Relaxed point defects in Ti2V2C3 (C2/m)

Each is one defect in a periodic cell, named by the atoms that it adds and removes. Nearby atoms may have rearranged, and its site needn't be the most stable one. Unless it was free, the lattice is the bulk crystal's, which may come from another functional.

One interstitial Be atom (BeC30Ti20V20), relaxed in r2SCAN with the lattice free:
71
Lattice="-3.8127 -7.5495 -5.004 3.8127 -7.5495 5.004 -10.0618 0 -0.0155" pbc="T T T"
Ti -10.302 -7.544 -4.502
C -11.7 -9.056 -3.775
C -11.7 -6.032 -3.775
C -6.655 -7.544 -3.734
V -7.908 -9.025 -3.25
V -2.853 -7.544 -3.265
V -7.908 -6.063 -3.25
Be -9.478 -7.544 -2.529
V -11.084 -12.061 -1.789
V -6.064 -10.549 -1.794
V -11.048 -9.025 -1.808
V -6.041 -7.544 -1.778
V -11.048 -6.063 -1.808
V -6.064 -4.539 -1.794
V -11.084 -3.027 -1.789
C -7.289 -12.065 -1.321
C -2.246 -10.569 -1.303
C -7.256 -9.056 -1.284
C -2.239 -7.544 -1.309
C -7.256 -6.032 -1.284
C -2.246 -4.518 -1.303
C -7.289 -3.022 -1.321
Ti -8.741 -13.574 -0.706
Ti -3.688 -12.078 -0.672
Ti -8.718 -10.558 -0.667
Ti -3.68 -9.059 -0.691
Ti -3.68 -6.029 -0.691
Ti -8.718 -4.529 -0.667
Ti -3.688 -3.009 -0.672
Ti -8.741 -1.513 -0.706
Ti -8.654 -7.544 -0.557
C -5.062 -13.582 -0.067
C -5.062 -1.506 -0.067
C -0.026 -12.067 -0.006
C -5.055 -10.57 -0.033
C -0.02 -9.055 0.028
C -5.046 -7.544 -0.034
C -0.02 -6.032 0.028
C -5.055 -4.517 -0.033
C -0.026 -3.021 -0.006
Ti -6.426 -12.079 0.612
Ti -1.394 -10.559 0.633
Ti -1.392 -7.544 0.645
Ti -1.394 -4.529 0.633
Ti -6.426 -3.009 0.612
Ti -1.402 -13.578 0.651
Ti -6.402 -9.063 0.651
Ti -6.402 -6.025 0.651
Ti -1.402 -1.509 0.651
C -2.838 -9.057 1.247
C -2.838 -6.031 1.247
C -2.835 -12.068 1.264
C -7.855 -10.572 1.266
C -7.843 -7.544 1.314
C -7.855 -4.516 1.266
C -2.835 -3.02 1.264
V -4.06 -10.576 1.734
V -4.059 -7.544 1.711
V -4.06 -4.511 1.734
V 0.983 -12.088 1.755
V 0.98 -9.07 1.78
V 0.98 -6.017 1.78
V 0.983 -2.999 1.755
V -2.249 -9.07 3.185
V -7.272 -7.544 3.239
V -2.249 -6.017 3.185
C -3.488 -7.544 3.635
C 1.569 -9.057 3.718
C 1.569 -6.031 3.718
Ti 0.123 -7.544 4.32
C 3.777 -7.544 4.999
